Relaxed structures from a DFT study of B at the coincidence interface of Rh(111) with two sheets of graphene

They can include metastable forms and reference structures, such as a clean host or a free molecule. Learned potentials proposed many of the starting structures, and made any amorphous part.

A periodic cell (BRh108), relaxed in r2SCAN+rVV10:
109
Lattice="11.362 0 0 0 11.362 0 0 0 11.362" pbc="T T T"
Rh 7.572 7.576 0
B 1.892 1.895 1.893
Rh 3.913 1.895 1.894
Rh 7.573 1.895 1.893
Rh 11.233 1.895 1.893
Rh 5.691 3.806 1.893
Rh 9.455 3.806 1.893
Rh 1.891 3.916 1.893
Rh 3.802 5.693 1.893
Rh 7.573 5.684 1.893
Rh 11.343 5.694 1.894
Rh 1.892 7.576 1.893
Rh 5.68 7.575 1.893
Rh 9.465 7.576 1.893
Rh 3.803 9.458 1.893
Rh 7.572 9.468 1.893
Rh 11.343 9.458 1.894
Rh 1.892 11.235 1.894
Rh 5.69 11.346 1.893
Rh 9.455 11.346 1.893
Rh 5.691 1.895 3.804
Rh 9.455 1.895 3.804
Rh 3.804 3.807 3.805
Rh 7.573 3.793 3.791
Rh 11.342 3.807 3.806
Rh 1.891 5.693 3.804
Rh 5.685 5.688 3.79
Rh 9.46 5.688 3.791
Rh 3.789 7.575 3.791
Rh 7.573 7.575 3.787
Rh 11.356 7.576 3.791
Rh 1.891 9.458 3.804
Rh 5.685 9.463 3.79
Rh 9.46 9.463 3.791
Rh 3.803 11.345 3.805
Rh 11.341 11.345 3.805
Rh 7.573 11.359 3.791
Rh 1.892 1.895 3.915
Rh 3.802 1.895 5.692
Rh 7.573 1.895 5.682
Rh 11.343 1.895 5.692
Rh 1.892 3.806 5.692
Rh 5.685 3.791 5.687
Rh 9.461 3.791 5.687
Rh 3.788 5.688 5.686
Rh 7.573 5.684 5.682
Rh 11.357 5.689 5.687
Rh 1.892 7.576 5.682
Rh 5.681 7.575 5.683
Rh 9.464 7.576 5.683
Rh 3.788 9.463 5.687
Rh 7.572 9.467 5.682
Rh 11.357 9.463 5.687
Rh 1.892 11.346 5.692
Rh 5.684 11.36 5.687
Rh 9.46 11.36 5.687
Rh 7.572 0.001 7.574
Rh 1.892 1.895 7.574
Rh 5.68 1.895 7.574
Rh 9.465 1.895 7.574
Rh 3.789 3.792 7.574
Rh 7.573 3.789 7.574
Rh 11.356 3.792 7.574
Rh 1.892 5.683 7.574
Rh 5.681 5.684 7.574
Rh 9.464 5.684 7.575
Rh 3.785 7.575 7.574
Rh 7.573 7.576 7.574
Rh 11.36 7.576 7.574
Rh 1.891 9.468 7.574
Rh 5.681 9.467 7.574
Rh 9.465 9.468 7.574
Rh 3.789 11.359 7.574
Rh 11.356 11.359 7.574
Rh 3.802 1.895 9.457
Rh 7.573 1.895 9.466
Rh 11.343 1.895 9.457
Rh 1.892 3.805 9.457
Rh 5.685 3.791 9.462
Rh 9.461 3.791 9.462
Rh 3.788 5.688 9.462
Rh 7.573 5.684 9.466
Rh 11.357 5.688 9.462
Rh 1.892 7.576 9.466
Rh 5.681 7.575 9.466
Rh 9.464 7.576 9.466
Rh 3.789 9.463 9.462
Rh 7.572 9.467 9.466
Rh 11.357 9.464 9.462
Rh 1.892 11.346 9.457
Rh 5.685 11.36 9.462
Rh 9.46 11.36 9.462
Rh 1.891 1.895 11.234
Rh 5.69 1.895 11.345
Rh 9.455 1.895 11.345
Rh 3.804 3.807 11.343
Rh 11.342 3.807 11.343
Rh 1.892 5.694 11.345
Rh 1.892 9.458 11.345
Rh 3.804 11.345 11.343
Rh 11.341 11.345 11.344
Rh 7.572 3.792 11.358
Rh 5.685 5.688 11.358
Rh 9.46 5.688 11.359
Rh 3.789 7.576 11.358
Rh 11.356 7.576 11.358
Rh 5.685 9.463 11.358
Rh 9.46 9.464 11.359
Rh 7.573 11.359 11.358

A periodic cell (BRh107), relaxed in r2SCAN+rVV10:
108
Lattice="11.362 0 0 0 11.362 0 0 0 11.362" pbc="T T T"
B 7.572 1.14 0.003
Rh 1.891 1.891 0.002
Rh 5.647 1.856 0.001
Rh 9.497 1.855 0.003
Rh 0.009 3.803 0.003
Rh 3.774 3.803 0.002
Rh 7.571 3.785 0.002
Rh 1.891 5.7 0.002
Rh 5.68 5.672 0.003
Rh 9.463 5.672 0.002
Rh 3.79 7.572 0.002
Rh 7.572 7.581 0.002
Rh 11.353 7.572 0.003
Rh 1.89 9.46 0.002
Rh 5.705 9.481 0.002
Rh 9.438 9.48 0.003
Rh 3.788 11.343 0.003
Rh 11.355 11.342 0.002
Rh 3.789 1.89 1.894
Rh 7.572 1.856 1.928
Rh 11.356 1.891 1.895
Rh 1.891 3.785 1.897
Rh 5.67 3.791 1.904
Rh 9.473 3.792 1.904
Rh -0.001 5.677 1.899
Rh 3.783 5.678 1.9
Rh 7.572 5.673 1.894
Rh 1.892 7.57 1.902
Rh 5.678 7.574 1.896
Rh 9.466 7.574 1.897
Rh 3.787 9.463 1.897
Rh 7.572 9.48 1.869
Rh 11.357 9.462 1.897
Rh 5.696 11.332 1.878
Rh 9.449 11.332 1.878
Rh 1.891 11.356 1.895
Rh 1.891 1.89 3.787
Rh 5.679 1.89 3.786
Rh 9.464 1.89 3.786
Rh 3.784 3.779 3.791
Rh 7.572 3.803 3.801
Rh 11.36 3.779 3.791
Rh 1.891 5.676 3.792
Rh 5.675 5.679 3.791
Rh 9.469 5.677 3.792
Rh 3.786 7.574 3.789
Rh 7.572 7.572 3.784
Rh 11.358 7.573 3.789
Rh 1.891 9.465 3.792
Rh 5.678 9.463 3.787
Rh 9.466 9.462 3.787
Rh 7.572 11.342 3.786
Rh 3.788 11.359 3.786
Rh 11.356 11.359 3.786
Rh 1.891 0.002 5.683
Rh 3.788 1.889 5.683
Rh 7.572 1.891 5.683
Rh 11.356 1.89 5.684
Rh 1.891 3.78 5.683
Rh 5.678 3.785 5.683
Rh 9.466 3.785 5.684
Rh -0.001 5.676 5.683
Rh 3.782 5.677 5.684
Rh 7.572 5.7 5.684
Rh 1.891 7.57 5.683
Rh 5.673 7.571 5.683
Rh 9.472 7.57 5.683
Rh 0 9.464 5.683
Rh 3.782 9.465 5.683
Rh 7.572 9.461 5.683
Rh 5.678 11.356 5.683
Rh 9.466 11.357 5.683
Rh 1.891 1.89 7.58
Rh 5.68 1.89 7.581
Rh 9.464 1.89 7.581
Rh 3.784 3.779 7.576
Rh 7.572 3.803 7.566
Rh 11.36 3.779 7.576
Rh 1.891 5.676 7.574
Rh 5.675 5.678 7.574
Rh 9.469 5.678 7.575
Rh 3.785 7.574 7.577
Rh 7.572 7.573 7.583
Rh 11.358 7.573 7.578
Rh 1.891 9.465 7.575
Rh 5.678 9.463 7.58
Rh 9.466 9.462 7.58
Rh 7.572 11.342 7.58
Rh 3.788 11.359 7.581
Rh 11.355 11.359 7.58
Rh 7.571 1.856 9.44
Rh 3.788 1.89 9.472
Rh 11.355 1.89 9.472
Rh 1.891 3.785 9.47
Rh 5.67 3.792 9.462
Rh 9.474 3.791 9.463
Rh 3.782 5.678 9.467
Rh 7.572 5.672 9.473
Rh 11.36 5.678 9.467
Rh 1.891 7.571 9.465
Rh 5.678 7.574 9.47
Rh 9.466 7.574 9.471
Rh 3.787 9.462 9.47
Rh 7.572 9.48 9.498
Rh 11.356 9.462 9.47
Rh 5.695 11.332 9.488
Rh 9.448 11.332 9.488
Rh 1.891 11.356 9.471

A periodic cell (BC64Rh91), relaxed in r2SCAN+rVV10 with the first 45 atoms held:
156
Lattice="9.3746 2.3196 0 -6.6962 6.9589 0 0 0 22.1977" pbc="T T T"
C -3.356 3.497 15.655
C 5.347 3.485 15.655
C 4 3.873 15.656
C 6.356 4.457 15.656
C 3.663 5.233 15.655
C 4.673 6.205 15.656
C 5.68 2.144 15.91
C 3.005 2.914 15.913
C 7.684 4.075 15.913
C -2.361 4.456 15.91
C 2.336 5.615 15.91
C 4.34 7.546 15.913
C 4.676 1.186 16.094
C 3.344 1.572 16.113
C 7.012 1.767 16.105
C -0.698 2.72 16.113
C 8.012 2.727 16.094
C 1.674 3.304 16.094
C -1.03 4.066 16.094
C 1.343 4.65 16.105
C -2.7 5.798 16.105
C -4.032 6.185 16.094
C 2.008 6.963 16.094
C 3.008 7.923 16.113
C 2.346 0.584 16.37
C 0.992 0.979 16.419
C 0.657 2.349 16.37
C 9.347 2.323 16.37
C -0.012 5.023 16.354
C -0.347 6.391 16.391
C -1.7 6.785 16.354
C 0.67 7.366 16.354
Rh 0.968 2.531 18.628
Rh 9.034 2.502 18.628
Rh -0.329 4.842 18.623
Rh -4.348 7.182 18.628
Rh -1.699 7.15 18.623
Rh 0.985 7.182 18.623
Rh -1.703 2.513 18.7
Rh 3.668 2.546 18.7
Rh 6.334 2.536 18.697
Rh -3.027 4.827 18.697
Rh 5.01 4.845 18.724
Rh 2.348 4.853 18.697
Rh 3.69 7.157 18.7
Rh 0.987 0.977 0.809
Rh 3.672 0.977 0.805
Rh -3.032 3.298 0.804
Rh -0.353 3.303 0.804
Rh 2.328 3.298 0.808
Rh 5.008 3.299 0.806
Rh 7.684 3.296 0.81
Rh -4.37 5.615 0.809
Rh -1.691 5.617 0.798
Rh 0.988 5.618 0.802
Rh 3.666 5.615 0.806
Rh -0.35 7.937 0.801
Rh 2.323 7.932 0.807
Rh -1.691 2.521 2.999
Rh 0.986 2.522 3.001
Rh 3.661 2.525 3.003
Rh 6.344 2.522 3
Rh 9.026 2.525 3.008
Rh -3.032 4.848 2.995
Rh -0.355 4.843 2.994
Rh 2.321 4.841 3.001
Rh 5.003 4.843 2.992
Rh -4.371 7.166 3.006
Rh -1.694 7.167 2.994
Rh 0.986 7.165 3.002
Rh 3.665 7.165 3.006
Rh -0.362 1.744 5.197
Rh 5 1.749 5.196
Rh 2.322 1.756 5.199
Rh -1.696 4.07 5.177
Rh 0.989 4.083 5.19
Rh 3.666 4.073 5.197
Rh 6.344 4.06 5.189
Rh -5.712 6.39 5.206
Rh -3.043 6.389 5.191
Rh -0.345 6.392 5.191
Rh 2.323 6.393 5.203
Rh 4.996 6.4 5.19
Rh 0.984 8.711 5.205
Rh -3.097 3.26 7.329
Rh -0.307 3.27 7.334
Rh -1.701 5.676 7.332
Rh 0.979 0.979 7.367
Rh 3.655 0.977 7.366
Rh 2.326 3.301 7.366
Rh 5.001 3.292 7.369
Rh 7.678 3.304 7.397
Rh -4.374 5.615 7.396
Rh 0.984 5.62 7.383
Rh 3.662 5.621 7.372
Rh -0.355 7.936 7.372
Rh 2.322 7.939 7.364
B -1.729 4.061 8.636
Rh 1.004 2.513 9.537
Rh 3.659 2.521 9.526
Rh 6.33 2.506 9.52
Rh 9.04 2.505 9.517
Rh 2.333 4.829 9.517
Rh -4.377 7.192 9.518
Rh -1.701 7.191 9.535
Rh 0.985 7.18 9.515
Rh 3.63 7.156 9.524
Rh 4.979 4.823 9.557
Rh -0.26 4.907 9.713
Rh -1.685 2.404 9.778
Rh -3.153 4.907 9.78
C -3.333 3.483 12.482
C -3.667 4.84 12.549
C 5.032 4.832 12.462
C -1.659 1.738 12.594
C -1.99 3.097 12.561
C 6.707 3.088 12.616
C 5.368 3.476 12.556
C -5.013 5.224 12.608
C 3.69 5.222 12.555
C 3.356 6.576 12.624
C -0.321 1.354 12.71
C 2.022 1.935 12.739
C 0.683 2.322 12.741
C 4.365 2.512 12.652
C 3.025 2.901 12.665
C -0.99 4.062 12.73
C 2.689 4.256 12.655
C -2.662 5.802 12.714
C -5.344 6.573 12.714
C -6.684 6.96 12.736
C -4.339 7.54 12.734
C 7.041 1.742 12.769
C 0.348 3.675 12.779
C 1.353 4.643 12.786
C -1.326 5.414 12.804
C 1.018 5.995 12.845
C 2.021 6.961 12.773
C -3 7.154 12.764
C -0.658 7.735 12.836
C -1.996 8.121 12.772
C 1.685 8.314 12.777
C -0.323 6.381 12.89
Rh -0.342 1.749 20.843
Rh 2.322 1.746 20.844
Rh 5.009 1.739 20.834
Rh -1.678 4.08 20.833
Rh 0.985 4.06 20.824
Rh 3.659 4.064 20.844
Rh 6.359 4.066 20.843
Rh -5.709 6.401 20.843
Rh -3.037 6.402 20.825
Rh -0.35 6.391 20.823
Rh 2.317 6.396 20.834
Rh 5.005 6.404 20.842
Rh 1.003 8.712 20.824

A periodic cell (BC64Rh91), relaxed in r2SCAN+rVV10 with the first 45 atoms held:
156
Lattice="9.3746 2.3196 0 -6.6962 6.9589 0 0 0 22.1977" pbc="T T T"
C -3.356 3.497 15.655
C 5.347 3.485 15.655
C 4 3.873 15.656
C 6.356 4.457 15.656
C 3.663 5.233 15.655
C 4.673 6.205 15.656
C 5.68 2.144 15.91
C 3.005 2.914 15.913
C 7.684 4.075 15.913
C -2.361 4.456 15.91
C 2.336 5.615 15.91
C 4.34 7.546 15.913
C 4.676 1.186 16.094
C 3.344 1.572 16.113
C 7.012 1.767 16.105
C -0.698 2.72 16.113
C 8.012 2.727 16.094
C 1.674 3.304 16.094
C -1.03 4.066 16.094
C 1.343 4.65 16.105
C -2.7 5.798 16.105
C -4.032 6.185 16.094
C 2.008 6.963 16.094
C 3.008 7.923 16.113
C 2.346 0.584 16.37
C 0.992 0.979 16.419
C 0.657 2.349 16.37
C 9.347 2.323 16.37
C -0.012 5.023 16.354
C -0.347 6.391 16.391
C -1.7 6.785 16.354
C 0.67 7.366 16.354
Rh 0.968 2.531 18.628
Rh 9.034 2.502 18.628
Rh -0.329 4.842 18.623
Rh -4.348 7.182 18.628
Rh -1.699 7.15 18.623
Rh 0.985 7.182 18.623
Rh -1.703 2.513 18.7
Rh 3.668 2.546 18.7
Rh 6.334 2.536 18.697
Rh -3.027 4.827 18.697
Rh 5.01 4.845 18.724
Rh 2.348 4.853 18.697
Rh 3.69 7.157 18.7
Rh 0.993 0.975 0.809
Rh 3.677 0.974 0.806
Rh -3.028 3.297 0.806
Rh -0.349 3.302 0.803
Rh 2.333 3.297 0.806
Rh 5.011 3.297 0.805
Rh 7.687 3.296 0.808
Rh -4.364 5.614 0.81
Rh -1.689 5.615 0.802
Rh 0.992 5.614 0.799
Rh 3.672 5.614 0.807
Rh -0.346 7.934 0.801
Rh 2.329 7.93 0.806
Rh -1.686 2.518 2.999
Rh 0.991 2.519 3
Rh 3.669 2.522 2.999
Rh 6.352 2.519 2.999
Rh 9.028 2.523 3.006
Rh -3.026 4.843 3.004
Rh -0.349 4.84 2.994
Rh 2.328 4.841 2.996
Rh 5.01 4.84 2.998
Rh -4.365 7.164 3.007
Rh -1.685 7.163 3.001
Rh 0.994 7.162 2.994
Rh 3.67 7.165 3.007
Rh -0.344 1.741 5.194
Rh 2.326 1.739 5.19
Rh 5.007 1.754 5.197
Rh -1.692 4.075 5.193
Rh 0.991 4.07 5.176
Rh 3.677 4.081 5.192
Rh 6.35 4.069 5.196
Rh -5.703 6.386 5.206
Rh -3.027 6.385 5.204
Rh -0.36 6.388 5.187
Rh 2.342 6.387 5.194
Rh 5.009 6.386 5.206
Rh 0.989 8.703 5.195
Rh -0.392 3.265 7.336
Rh 2.392 3.262 7.327
Rh 0.991 5.676 7.331
Rh 0.993 0.976 7.387
Rh 3.666 0.973 7.368
Rh -3.026 3.294 7.375
Rh 5.014 3.3 7.37
Rh 7.69 3.291 7.364
Rh -4.371 5.611 7.366
Rh -1.691 5.612 7.384
Rh 3.664 5.61 7.408
Rh -0.355 7.935 7.366
Rh 2.331 7.931 7.367
B 1.03 4.075 8.639
Rh -1.704 2.497 9.541
Rh 3.697 2.505 9.54
Rh 6.358 2.508 9.521
Rh 9.013 2.502 9.515
Rh -3.054 4.841 9.518
Rh 5.037 4.832 9.538
Rh -4.349 7.146 9.515
Rh -1.688 7.177 9.512
Rh 0.985 7.176 9.534
Rh 3.665 7.185 9.527
Rh -0.464 4.888 9.716
Rh 0.989 2.397 9.752
Rh 2.436 4.889 9.82
C 2.963 3.152 12.547
C 5.307 3.733 12.534
C 2.621 4.513 12.484
C 4.974 5.092 12.468
C 3.631 5.484 12.491
C -1.725 1.997 12.618
C 1.96 2.188 12.646
C 0.617 2.577 12.633
C 4.302 2.765 12.597
C 6.643 3.347 12.626
C -2.059 3.352 12.626
C -3.396 3.741 12.575
C 3.296 6.834 12.627
C -0.052 0.257 12.738
C 2.294 0.837 12.748
C -0.388 1.609 12.681
C 0.283 3.934 12.679
C -1.056 4.319 12.729
C 1.284 4.902 12.658
C -3.731 5.092 12.68
C -5.072 5.478 12.691
C 4.636 1.419 12.768
C 6.977 1.998 12.759
C -1.39 5.671 12.834
C -2.729 6.056 12.811
C 0.953 6.251 12.79
C -5.408 6.829 12.758
C 1.958 7.217 12.755
C -3.064 7.41 12.806
C -0.722 7.991 12.834
C 1.622 8.569 12.78
C -0.385 6.637 12.88
Rh -0.339 1.748 20.844
Rh 2.324 1.745 20.842
Rh 5.011 1.737 20.835
Rh -1.676 4.08 20.833
Rh 0.986 4.058 20.823
Rh 3.662 4.063 20.843
Rh 6.361 4.066 20.844
Rh -5.707 6.399 20.843
Rh -3.034 6.402 20.824
Rh -0.348 6.391 20.824
Rh 2.318 6.395 20.833
Rh 5.008 6.403 20.842
Rh 1.005 8.711 20.826

A periodic cell (BC64Rh91), relaxed in r2SCAN+rVV10 with the first 45 atoms held:
156
Lattice="9.3746 2.3196 0 -6.6962 6.9589 0 0 0 22.1977" pbc="T T T"
C -3.356 3.497 15.655
C 5.347 3.485 15.655
C 4 3.873 15.656
C 6.356 4.457 15.656
C 3.663 5.233 15.655
C 4.673 6.205 15.656
C 5.68 2.144 15.91
C 3.005 2.914 15.913
C 7.684 4.075 15.913
C -2.361 4.456 15.91
C 2.336 5.615 15.91
C 4.34 7.546 15.913
C 4.676 1.186 16.094
C 3.344 1.572 16.113
C 7.012 1.767 16.105
C -0.698 2.72 16.113
C 8.012 2.727 16.094
C 1.674 3.304 16.094
C -1.03 4.066 16.094
C 1.343 4.65 16.105
C -2.7 5.798 16.105
C -4.032 6.185 16.094
C 2.008 6.963 16.094
C 3.008 7.923 16.113
C 2.346 0.584 16.37
C 0.992 0.979 16.419
C 0.657 2.349 16.37
C 9.347 2.323 16.37
C -0.012 5.023 16.354
C -0.347 6.391 16.391
C -1.7 6.785 16.354
C 0.67 7.366 16.354
Rh 0.968 2.531 18.628
Rh 9.034 2.502 18.628
Rh -0.329 4.842 18.623
Rh -4.348 7.182 18.628
Rh -1.699 7.15 18.623
Rh 0.985 7.182 18.623
Rh -1.703 2.513 18.7
Rh 3.668 2.546 18.7
Rh 6.334 2.536 18.697
Rh -3.027 4.827 18.697
Rh 5.01 4.845 18.724
Rh 2.348 4.853 18.697
Rh 3.69 7.157 18.7
Rh 0.992 0.98 0.807
Rh 3.677 0.979 0.803
Rh -3.028 3.3 0.808
Rh -0.351 3.305 0.807
Rh 2.332 3.3 0.806
Rh 5.012 3.302 0.807
Rh 7.686 3.3 0.809
Rh -4.364 5.616 0.809
Rh -1.687 5.619 0.8
Rh 0.992 5.618 0.8
Rh 3.672 5.617 0.806
Rh -0.347 7.939 0.8
Rh 2.328 7.934 0.805
Rh -1.687 2.522 3.007
Rh 0.99 2.525 3
Rh 3.667 2.528 2.999
Rh 6.351 2.522 3
Rh 9.028 2.526 3
Rh -0.348 4.846 2.999
Rh 2.327 4.848 2.994
Rh 5.008 4.848 2.999
Rh -3.023 4.851 3.001
Rh -4.367 7.168 3
Rh -1.686 7.168 2.994
Rh 0.993 7.166 2.998
Rh 3.67 7.17 3.005
Rh -0.354 1.763 5.194
Rh 2.331 1.757 5.177
Rh 5.014 1.767 5.191
Rh -1.689 4.073 5.204
Rh 0.977 4.077 5.186
Rh 3.681 4.077 5.19
Rh 6.345 4.075 5.205
Rh -5.699 6.385 5.193
Rh -3.03 6.383 5.188
Rh -0.35 6.398 5.196
Rh 2.329 6.391 5.196
Rh 5.01 6.393 5.204
Rh 0.993 8.713 5.195
Rh 0.943 0.953 7.331
Rh 3.727 0.952 7.326
Rh 2.329 3.368 7.325
Rh -3.03 3.301 7.366
Rh -0.348 3.301 7.386
Rh 5.002 3.302 7.404
Rh 7.688 3.305 7.37
Rh -4.365 5.622 7.39
Rh -1.692 5.619 7.369
Rh 0.985 5.623 7.366
Rh 3.672 5.618 7.372
Rh -0.345 7.947 7.366
Rh 2.332 7.936 7.363
B 2.352 1.772 8.631
Rh -1.707 2.523 9.519
Rh 6.379 2.515 9.517
Rh 9.011 2.504 9.534
Rh -3.012 4.841 9.521
Rh -0.358 4.87 9.514
Rh 2.314 4.867 9.537
Rh 5.016 4.873 9.539
Rh -1.661 7.163 9.533
Rh 0.991 7.161 9.517
Rh 3.649 7.153 9.519
Rh 0.878 2.579 9.741
Rh -4.368 7.055 9.741
Rh 3.775 2.59 9.797
C 4.482 2.539 12.548
C 3.138 2.933 12.517
C 5.487 3.51 12.543
C 5.15 4.867 12.494
C 3.807 5.256 12.547
C 2.135 1.965 12.601
C 0.794 2.354 12.64
C -1.881 3.128 12.65
C -3.219 3.515 12.585
C 2.801 4.291 12.567
C 3.472 6.607 12.643
C 0.124 0.033 12.726
C 2.472 0.611 12.653
C -0.211 1.385 12.698
C -1.549 1.773 12.663
C 6.821 3.123 12.656
C 0.461 3.71 12.715
C 1.467 4.676 12.716
C -3.554 4.867 12.652
C -4.896 5.252 12.655
C -5.232 6.604 12.69
C -2.885 7.183 12.735
C -1.88 8.149 12.719
C 7.155 1.773 12.781
C -0.878 4.094 12.756
C -1.212 5.445 12.83
C -2.551 5.831 12.771
C 1.132 6.026 12.819
C 2.135 6.992 12.771
C -0.544 7.766 12.826
C 1.799 8.345 12.793
C -0.208 6.412 12.88
Rh 2.324 1.747 20.842
Rh 5.012 1.74 20.834
Rh -0.339 1.751 20.843
Rh -1.676 4.082 20.833
Rh 0.986 4.061 20.824
Rh 3.661 4.064 20.842
Rh 6.361 4.068 20.842
Rh -5.707 6.401 20.844
Rh -3.035 6.403 20.823
Rh -0.348 6.392 20.825
Rh 2.318 6.398 20.835
Rh 5.007 6.404 20.842
Rh 1.005 8.713 20.825

A periodic cell (BC64Rh91), relaxed in r2SCAN+rVV10 with the first 45 atoms held:
156
Lattice="9.3746 2.3196 0 -6.6962 6.9589 0 0 0 22.1977" pbc="T T T"
C -3.356 3.497 15.655
C 5.347 3.485 15.655
C 4 3.873 15.656
C 6.356 4.457 15.656
C 3.663 5.233 15.655
C 4.673 6.205 15.656
C 5.68 2.144 15.91
C 3.005 2.914 15.913
C 7.684 4.075 15.913
C -2.361 4.456 15.91
C 2.336 5.615 15.91
C 4.34 7.546 15.913
C 4.676 1.186 16.094
C 3.344 1.572 16.113
C 7.012 1.767 16.105
C -0.698 2.72 16.113
C 8.012 2.727 16.094
C 1.674 3.304 16.094
C -1.03 4.066 16.094
C 1.343 4.65 16.105
C -2.7 5.798 16.105
C -4.032 6.185 16.094
C 2.008 6.963 16.094
C 3.008 7.923 16.113
C 2.346 0.584 16.37
C 0.992 0.979 16.419
C 0.657 2.349 16.37
C 9.347 2.323 16.37
C -0.012 5.023 16.354
C -0.347 6.391 16.391
C -1.7 6.785 16.354
C 0.67 7.366 16.354
Rh 0.968 2.531 18.628
Rh 9.034 2.502 18.628
Rh -0.329 4.842 18.623
Rh -4.348 7.182 18.628
Rh -1.699 7.15 18.623
Rh 0.985 7.182 18.623
Rh -1.703 2.513 18.7
Rh 3.668 2.546 18.7
Rh 6.334 2.536 18.697
Rh -3.027 4.827 18.697
Rh 5.01 4.845 18.724
Rh 2.348 4.853 18.697
Rh 3.69 7.157 18.7
Rh 0.991 0.979 0.806
Rh 3.675 0.978 0.803
Rh -3.028 3.299 0.803
Rh -0.349 3.302 0.803
Rh 2.331 3.298 0.806
Rh 5.011 3.299 0.803
Rh 7.687 3.298 0.806
Rh -4.365 5.617 0.806
Rh -1.687 5.618 0.795
Rh 0.991 5.617 0.796
Rh 3.67 5.615 0.803
Rh -0.347 7.937 0.796
Rh 2.328 7.933 0.804
Rh -1.687 2.523 3.001
Rh 0.992 2.524 3.003
Rh 3.668 2.526 3
Rh 6.35 2.524 2.991
Rh 9.028 2.527 3.003
Rh -3.027 4.848 2.991
Rh -0.35 4.843 2.99
Rh 2.328 4.844 2.991
Rh 5.009 4.845 2.994
Rh -4.368 7.165 3.003
Rh -1.689 7.167 2.99
Rh 0.994 7.164 2.99
Rh 3.671 7.165 3.001
Rh -0.349 1.753 5.2
Rh 2.33 1.754 5.2
Rh 4.996 1.754 5.184
Rh -1.684 4.061 5.183
Rh 0.986 4.065 5.184
Rh 3.668 4.078 5.193
Rh 6.344 4.069 5.192
Rh -5.705 6.392 5.2
Rh -3.032 6.4 5.184
Rh -0.349 6.392 5.17
Rh 2.337 6.402 5.184
Rh 5.013 6.391 5.192
Rh 0.999 8.712 5.184
Rh -1.746 5.582 7.319
Rh 1.05 5.587 7.319
Rh -0.352 8.005 7.32
Rh 0.99 0.98 7.357
Rh 3.666 0.98 7.376
Rh -3.026 3.292 7.366
Rh -0.347 3.298 7.377
Rh 2.327 3.298 7.367
Rh 5.001 3.302 7.367
Rh 7.689 3.298 7.367
Rh -4.367 5.621 7.368
Rh 3.675 5.622 7.366
Rh 2.33 7.941 7.377
B -0.35 6.39 8.611
Rh -1.7 2.511 9.515
Rh 1.002 2.508 9.513
Rh 3.664 2.545 9.516
Rh 6.35 2.545 9.534
Rh 9.033 2.543 9.514
Rh -3.046 4.837 9.535
Rh 2.347 4.832 9.536
Rh 5.01 4.845 9.534
Rh -4.387 7.162 9.513
Rh 3.688 7.158 9.516
Rh -0.35 4.723 9.727
Rh -1.794 7.228 9.723
Rh 1.098 7.222 9.723
C 5.047 4.88 12.506
C 4.377 2.558 12.642
C 3.037 2.946 12.645
C -1.983 3.141 12.643
C -3.321 3.529 12.573
C 5.382 3.523 12.573
C 2.7 4.302 12.634
C -3.656 4.882 12.646
C 3.704 5.269 12.566
C 3.371 6.622 12.639
C 0.024 0.048 12.747
C 2.368 0.627 12.743
C -0.311 1.401 12.732
C -1.649 1.787 12.657
C 2.034 1.981 12.725
C 0.695 2.368 12.737
C 6.72 3.138 12.652
C -4.998 5.268 12.656
C -5.333 6.619 12.733
C 4.712 1.208 12.768
C 7.053 1.788 12.781
C 0.361 3.722 12.769
C -0.98 4.108 12.761
C 1.365 4.689 12.763
C -1.315 5.46 12.837
C -2.653 5.845 12.777
C 1.029 6.04 12.833
C 2.033 7.007 12.764
C -2.989 7.199 12.78
C -0.646 7.781 12.844
C 1.697 8.36 12.784
C -0.31 6.427 12.898
Rh -0.34 1.749 20.841
Rh 2.324 1.747 20.841
Rh 5.011 1.739 20.832
Rh -1.676 4.08 20.832
Rh 0.986 4.06 20.821
Rh 3.661 4.064 20.842
Rh 6.361 4.067 20.843
Rh -5.706 6.401 20.841
Rh -3.034 6.403 20.822
Rh -0.348 6.392 20.822
Rh 2.318 6.397 20.832
Rh 5.007 6.404 20.842
Rh 1.005 8.712 20.822
